Relaxed crystal structures

TlMoF6 (Immm), relaxed in r2SCAN+U:
{"group": "Immm", "cell": {"a": 6.501, "b": 6.808, "c": 9.321}, "sites": [["Tl", "2a", 0, 0, 0], ["Mo", "2c", 0.5, 0.5, 0], ["F", "4i", 0, 0, 0.2951], ["F", "8n", 0.3005, 0.2999, 0]]}

TlNbF6 (Fm-3m), no spin, relaxed in r2SCAN+U:
{"group": "Fm-3m", "cell": {"a": 9.423}, "sites": [["Tl", "4a", 0, 0, 0], ["Nb", "4b", 0.5, 0.5, 0.5], ["F", "24e", 0.2978, 0, 0]]}

Tl2ScMoF6 (Fm-3m), relaxed in r2SCAN+U:
{"group": "Fm-3m", "cell": {"a": 8.99}, "sites": [["Sc", "4a", 0, 0, 0], ["Tl", "8c", 0.25, 0.25, 0.25], ["Mo", "4b", 0.5, 0.5, 0.5], ["F", "24e", 0.2235, 0, 0]]}

Tl2CuMoF6 (Fm-3m), relaxed in r2SCAN+U:
{"group": "Fm-3m", "cell": {"a": 8.547}, "sites": [["Cu", "4a", 0, 0, 0], ["Tl", "8c", 0.25, 0.25, 0.25], ["Mo", "4b", 0.5, 0.5, 0.5], ["F", "24e", 0.2574, 0, 0]]}

Tl2CuMoF6 (Fm-3m), relaxed in HSE06:
{"group": "Fm-3m", "cell": {"a": 8.662}, "sites": [["Cu", "4a", 0, 0, 0], ["Tl", "8c", 0.25, 0.25, 0.25], ["Mo", "4b", 0.5, 0.5, 0.5], ["F", "24e", 0.2626, 0, 0]]}

Tl2MoSiF6 (Fm-3m), relaxed in r2SCAN+U:
{"group": "Fm-3m", "cell": {"a": 9.004}, "sites": [["Si", "4a", 0, 0, 0], ["Tl", "8c", 0.25, 0.25, 0.25], ["Mo", "4b", 0.5, 0.5, 0.5], ["F", "24e", 0.1882, 0, 0]]}

Tl2MoSiF6 (Fm-3m), relaxed in HSE06:
{"group": "Fm-3m", "cell": {"a": 9.114}, "sites": [["Si", "4a", 0, 0, 0], ["Tl", "8c", 0.25, 0.25, 0.25], ["Mo", "4b", 0.5, 0.5, 0.5], ["F", "24e", 0.1858, 0, 0]]}
